Relaxed structures: In0.5Al0.3125Ga0.1875As/Al0.0625Ga0.9375As0.5Sb0.5 on InP(001)

Each layer is strained to the substrate's lattice, and an alloy is one quasirandom cell.

A superlattice of the two layers (Al11As34Ga27In10Sb14), relaxed in r2SCAN:
96
Lattice="8.3226 0 0 0 8.3226 0 0 0 35.1801" pbc="T T T"
Al 4.167 4.091 0.715
Al 4.148 0.061 0.767
Al 8.32 4.174 0.801
In 0.031 8.31 0.866
As 2.106 4.137 2.139
As 6.22 4.224 2.102
As 6.116 8.246 2.226
As 2.223 0.018 2.303
Al 2.118 2.118 3.619
Ga 2.137 6.197 3.571
Ga 6.185 6.2 3.581
In 6.202 2.11 3.671
As 0.004 6.232 4.861
As 0.122 2.079 5.021
As 4.157 6.125 5.016
As 4.031 2.19 5.147
In 0.043 4.207 6.528
Al 4.129 4.196 6.543
In 0.047 8.267 6.523
In 4.125 8.279 6.539
As 6.14 4.169 7.927
As 6.25 0.002 8.046
As 2.194 4.273 8.047
As 2.083 8.211 8.167
In 2.119 2.118 9.563
In 6.201 2.127 9.563
Ga 2.121 6.202 9.565
In 6.206 6.206 9.564
As 0.111 6.118 10.963
As 0.001 2.205 11.083
As 4.051 6.233 11.091
As 4.158 2.084 11.216
In 0.041 8.285 12.44
Al 0.047 4.202 12.49
Al 4.119 4.199 12.507
Al 4.122 8.281 12.492
As 6.249 4.29 13.774
As 6.158 8.201 13.848
As 2.079 4.168 13.941
As 2.166 0 13.981
In 6.221 2.104 15.233
Al 2.094 2.082 15.321
Ga 2.084 6.247 15.337
Ga 6.239 6.224 15.295
As 0.067 2.062 16.716
As 4.178 6.246 16.69
As 8.305 6.249 16.701
As 4.088 2.082 16.752
Al 8.244 0.008 18.098
Ga 0.009 4.144 18.053
Ga 4.152 4.184 18.053
Ga 4.215 8.309 18.1
As 6.226 0.026 19.533
Sb 6.234 4.15 19.601
Sb 2.09 4.16 19.636
Sb 2.085 8.321 19.629
Ga 6.24 6.373 21.001
Ga 6.17 1.964 21.082
Ga 2.183 2.075 21.214
Ga 2.077 6.243 21.177
As 4.215 2.036 22.606
Sb 8.297 2.045 22.641
Sb 4.212 6.269 22.642
Sb 8.267 6.282 22.656
Ga 4.274 4.042 24.043
Ga 4.173 0.103 24.15
Ga 8.193 4.157 24.162
Ga 8.319 0.009 24.267
As 2.116 0.038 25.572
As 6.211 0.032 25.575
Sb 2.109 4.14 25.557
As 6.195 4.125 25.577
Ga 6.145 6.247 26.896
Ga 6.229 2.07 26.986
Ga 2.188 6.355 26.99
Ga 2.083 1.983 27.071
As 4.189 2.042 28.392
As 8.283 2.037 28.396
As 4.2 6.289 28.396
Sb 8.295 6.267 28.426
Ga 4.166 4.159 29.681
Ga 4.261 0.014 29.837
Ga 8.318 4.031 29.822
Al 8.186 0.128 29.941
Sb 2.108 0.053 31.345
Sb 2.136 4.106 31.312
Sb 6.186 4.132 31.321
As 6.19 0.057 31.388
Ga 2.093 6.233 32.801
Ga 6.211 6.332 32.762
Ga 6.101 2.021 32.905
Ga 2.232 2.085 32.981
Sb 8.309 2.141 34.344
Sb 8.312 6.184 34.306
Sb 4.155 6.258 34.377
As 4.186 2.058 34.484
